Relaxed surfaces of TaNSc (P4/nmm)

Miller indices refer to the conventional cell with roughly a = 3.2 Å, c = 47.4 Å. A slab's termination, or an adsorbate's site, needn't be the most stable one. Unless it was free, the lattice is the bulk crystal's, which may come from another functional.

A (001) slab (12 N, 12 Sc and 12 Ta atoms), relaxed in RPBE:
36
Lattice="3.2648 0 0 0 3.2648 0 0 0 60.4373" pbc="T T F"
N 0.816 0.816 7.488
Sc 2.449 2.449 7.511
Sc 0.816 0.816 9.681
N 2.449 2.449 9.68
N 0.816 0.816 11.949
Sc 2.449 2.449 11.932
Sc 0.816 0.816 14.168
N 2.449 2.449 14.205
Sc 2.449 2.449 16.395
N 0.816 0.816 16.474
Sc 0.816 0.816 18.619
N 2.449 2.449 18.771
Ta 2.449 2.449 20.859
Ta 0.816 0.816 22.473
Ta 2.449 2.449 24.185
Ta 0.816 0.816 25.932
Ta 2.449 2.449 27.641
Ta 0.816 0.816 29.354
Ta 2.449 2.449 31.083
Ta 0.816 0.816 32.796
Ta 2.449 2.449 34.505
Ta 0.816 0.816 36.252
Ta 2.449 2.449 37.965
Ta 0.816 0.816 39.578
N 0.816 0.816 41.666
Sc 2.449 2.449 41.819
Sc 0.816 0.816 44.043
N 2.449 2.449 43.963
N 0.816 0.816 46.233
Sc 2.449 2.449 46.27
Sc 0.816 0.816 48.506
N 2.449 2.449 48.489
N 0.816 0.816 50.758
Sc 2.449 2.449 50.757
Sc 0.816 0.816 52.927
N 2.449 2.449 52.949

A (001) slab with O added as an adsorbate (48 N, 1 O, 48 Sc and 48 Ta atoms), relaxed in RPBE with the first 72 atoms held:
145
Lattice="6.5297 0 0 0 6.5297 0 0 0 60.4373" pbc="T T F"
N 0.816 0.816 6.238
N 4.081 0.816 6.238
N 0.816 4.081 6.238
N 4.081 4.081 6.238
Sc 2.449 2.449 6.261
Sc 5.713 2.449 6.261
Sc 2.449 5.713 6.261
Sc 5.713 5.713 6.261
Sc 0.816 0.816 8.431
Sc 4.081 0.816 8.431
N 2.449 2.449 8.43
N 5.713 2.449 8.43
Sc 0.816 4.081 8.431
Sc 4.081 4.081 8.431
N 2.449 5.713 8.43
N 5.713 5.713 8.43
N 0.816 0.816 10.699
N 4.081 0.816 10.699
Sc 2.449 2.449 10.682
Sc 5.713 2.449 10.682
N 0.816 4.081 10.699
N 4.081 4.081 10.699
Sc 2.449 5.713 10.682
Sc 5.713 5.713 10.682
Sc 0.816 0.816 12.918
Sc 4.081 0.816 12.918
Sc 0.816 4.081 12.918
Sc 4.081 4.081 12.918
N 2.449 2.449 12.955
N 5.713 2.449 12.955
N 2.449 5.713 12.955
N 5.713 5.713 12.955
Sc 2.449 2.449 15.145
Sc 5.713 2.449 15.145
Sc 2.449 5.713 15.145
Sc 5.713 5.713 15.145
N 0.816 0.816 15.224
N 4.081 0.816 15.224
N 0.816 4.081 15.224
N 4.081 4.081 15.224
Sc 0.816 0.816 17.369
Sc 4.081 0.816 17.369
Sc 0.816 4.081 17.369
Sc 4.081 4.081 17.369
N 2.449 2.449 17.521
N 5.713 2.449 17.521
N 2.449 5.713 17.521
N 5.713 5.713 17.521
Ta 2.449 2.449 19.609
Ta 5.713 2.449 19.609
Ta 2.449 5.713 19.609
Ta 5.713 5.713 19.609
Ta 0.816 0.816 21.223
Ta 4.081 0.816 21.223
Ta 0.816 4.081 21.223
Ta 4.081 4.081 21.223
Ta 2.449 2.449 22.935
Ta 5.713 2.449 22.935
Ta 2.449 5.713 22.935
Ta 5.713 5.713 22.935
Ta 0.816 0.816 24.682
Ta 4.081 0.816 24.682
Ta 0.816 4.081 24.682
Ta 4.081 4.081 24.682
Ta 2.449 2.449 26.391
Ta 5.713 2.449 26.391
Ta 2.449 5.713 26.391
Ta 5.713 5.713 26.391
Ta 0.816 0.816 28.104
Ta 4.081 0.816 28.104
Ta 0.816 4.081 28.104
Ta 4.081 4.081 28.104
Ta 2.449 2.449 29.836
Ta 5.713 2.449 29.836
Ta 2.449 5.713 29.836
Ta 5.713 5.714 29.836
Ta 0.816 0.816 31.545
Ta 4.081 0.816 31.545
Ta 0.816 4.081 31.545
Ta 4.081 4.081 31.545
Ta 2.449 2.449 33.25
Ta 5.713 2.449 33.25
Ta 2.449 5.714 33.25
Ta 5.713 5.714 33.25
Ta 0.816 0.817 35.001
Ta 4.081 0.817 35.001
Ta 0.816 4.081 35.001
Ta 4.081 4.081 35.001
Ta 2.449 2.449 36.712
Ta 5.713 2.449 36.712
Ta 2.449 5.714 36.711
Ta 5.713 5.714 36.711
Ta 0.816 0.816 38.328
Ta 4.081 0.816 38.328
Ta 0.816 4.082 38.328
Ta 4.081 4.082 38.328
N 0.816 0.816 40.418
N 4.081 0.816 40.418
N 0.816 4.081 40.418
N 4.081 4.081 40.418
Sc 2.449 2.448 40.567
Sc 5.713 2.448 40.567
Sc 2.449 5.713 40.567
Sc 5.713 5.713 40.567
N 2.449 2.448 42.717
N 5.713 2.448 42.714
N 2.449 5.713 42.714
N 5.713 5.713 42.716
Sc 0.816 0.816 42.792
Sc 4.081 0.816 42.792
Sc 0.816 4.081 42.793
Sc 4.081 4.081 42.793
N 0.815 0.817 44.985
N 4.082 0.817 44.985
Sc 2.449 2.448 45.021
Sc 5.713 2.45 45.023
N 0.817 4.081 44.986
N 4.08 4.081 44.986
Sc 2.449 5.712 45.024
Sc 5.713 5.715 45.02
N 2.449 2.442 47.246
N 5.713 2.451 47.239
N 2.449 5.708 47.234
N 5.713 5.712 47.244
Sc 0.818 0.821 47.258
Sc 4.079 0.821 47.258
Sc 0.815 4.084 47.26
Sc 4.083 4.084 47.26
N 0.818 0.821 49.505
N 4.08 0.821 49.505
Sc 2.449 2.424 49.492
Sc 5.713 2.449 49.52
N 0.808 4.084 49.515
N 4.089 4.084 49.515
Sc 2.449 5.721 49.51
Sc 5.713 5.75 49.49
Sc 0.821 0.827 51.749
Sc 4.077 0.827 51.749
N 5.713 2.445 51.717
N 2.449 2.474 51.655
Sc 0.776 4.15 51.664
Sc 4.121 4.15 51.664
N 2.449 5.626 51.661
N 5.713 5.717 51.719
O 2.449 1.726 52.922

A (001) slab with O added as an adsorbate (48 N, 1 O, 48 Sc and 48 Ta atoms), relaxed in RPBE with the first 72 atoms held:
145
Lattice="6.5297 0 0 0 6.5297 0 0 0 60.4373" pbc="T T F"
N 0.816 0.816 6.238
N 4.081 0.816 6.238
N 0.816 4.081 6.238
N 4.081 4.081 6.238
Sc 2.449 2.449 6.261
Sc 5.713 2.449 6.261
Sc 2.449 5.713 6.261
Sc 5.713 5.713 6.261
Sc 0.816 0.816 8.431
Sc 4.081 0.816 8.431
N 2.449 2.449 8.43
N 5.713 2.449 8.43
Sc 0.816 4.081 8.431
Sc 4.081 4.081 8.431
N 2.449 5.713 8.43
N 5.713 5.713 8.43
N 0.816 0.816 10.699
N 4.081 0.816 10.699
Sc 2.449 2.449 10.682
Sc 5.713 2.449 10.682
N 0.816 4.081 10.699
N 4.081 4.081 10.699
Sc 2.449 5.713 10.682
Sc 5.713 5.713 10.682
Sc 0.816 0.816 12.918
Sc 4.081 0.816 12.918
Sc 0.816 4.081 12.918
Sc 4.081 4.081 12.918
N 2.449 2.449 12.955
N 5.713 2.449 12.955
N 2.449 5.713 12.955
N 5.713 5.713 12.955
Sc 2.449 2.449 15.145
Sc 5.713 2.449 15.145
Sc 2.449 5.713 15.145
Sc 5.713 5.713 15.145
N 0.816 0.816 15.224
N 4.081 0.816 15.224
N 0.816 4.081 15.224
N 4.081 4.081 15.224
Sc 0.816 0.816 17.369
Sc 4.081 0.816 17.369
Sc 0.816 4.081 17.369
Sc 4.081 4.081 17.369
N 2.449 2.449 17.521
N 5.713 2.449 17.521
N 2.449 5.713 17.521
N 5.713 5.713 17.521
Ta 2.449 2.449 19.609
Ta 5.713 2.449 19.609
Ta 2.449 5.713 19.609
Ta 5.713 5.713 19.609
Ta 0.816 0.816 21.223
Ta 4.081 0.816 21.223
Ta 0.816 4.081 21.223
Ta 4.081 4.081 21.223
Ta 2.449 2.449 22.935
Ta 5.713 2.449 22.935
Ta 2.449 5.713 22.935
Ta 5.713 5.713 22.935
Ta 0.816 0.816 24.682
Ta 4.081 0.816 24.682
Ta 0.816 4.081 24.682
Ta 4.081 4.081 24.682
Ta 2.449 2.449 26.391
Ta 5.713 2.449 26.391
Ta 2.449 5.713 26.391
Ta 5.713 5.713 26.391
Ta 0.816 0.816 28.104
Ta 4.081 0.816 28.104
Ta 0.816 4.081 28.104
Ta 4.081 4.081 28.104
Ta 2.449 2.449 29.835
Ta 5.714 2.449 29.835
Ta 2.449 5.714 29.835
Ta 5.714 5.714 29.835
Ta 0.817 0.817 31.545
Ta 4.081 0.817 31.544
Ta 0.817 4.081 31.544
Ta 4.081 4.081 31.544
Ta 2.449 2.449 33.248
Ta 5.714 2.449 33.248
Ta 2.449 5.714 33.248
Ta 5.714 5.714 33.248
Ta 0.817 0.817 34.999
Ta 4.082 0.817 34.999
Ta 0.817 4.082 34.999
Ta 4.082 4.082 34.999
Ta 2.45 2.45 36.709
Ta 5.715 2.45 36.709
Ta 2.45 5.715 36.709
Ta 5.714 5.714 36.709
Ta 0.817 0.817 38.325
Ta 4.083 0.817 38.325
Ta 0.817 4.083 38.325
Ta 4.082 4.082 38.325
N 0.818 0.818 40.415
N 4.082 0.818 40.415
N 0.818 4.082 40.415
N 4.083 4.083 40.415
Sc 2.451 2.451 40.564
Sc 5.715 2.45 40.564
Sc 2.45 5.715 40.564
Sc 5.715 5.715 40.564
N 2.45 2.45 42.711
N 5.715 2.45 42.711
N 2.45 5.715 42.711
N 5.715 5.715 42.711
Sc 0.818 0.818 42.788
Sc 4.083 0.818 42.788
Sc 0.818 4.083 42.788
Sc 4.083 4.083 42.788
N 0.818 0.818 44.98
N 4.084 0.819 44.982
Sc 2.45 2.45 45.017
Sc 5.715 2.451 45.018
N 0.819 4.084 44.982
N 4.083 4.083 44.981
Sc 2.451 5.715 45.018
Sc 5.716 5.716 45.017
N 2.447 2.447 47.235
N 5.713 2.453 47.235
N 2.453 5.713 47.235
N 5.714 5.714 47.237
Sc 0.823 0.823 47.254
Sc 4.083 0.821 47.255
Sc 0.821 4.083 47.255
Sc 4.085 4.085 47.255
N 0.818 0.818 49.492
N 4.089 0.813 49.511
Sc 2.439 2.439 49.493
Sc 5.721 2.45 49.508
N 0.813 4.089 49.511
N 4.091 4.091 49.509
Sc 2.45 5.721 49.508
Sc 5.734 5.734 49.484
N 2.459 2.459 51.587
Sc 0.817 0.817 51.74
Sc 4.1 0.808 51.7
N 5.681 2.459 51.694
Sc 0.808 4.1 51.7
Sc 4.145 4.145 51.654
N 2.459 5.681 51.694
N 5.719 5.719 51.711
O 2.097 2.097 52.946
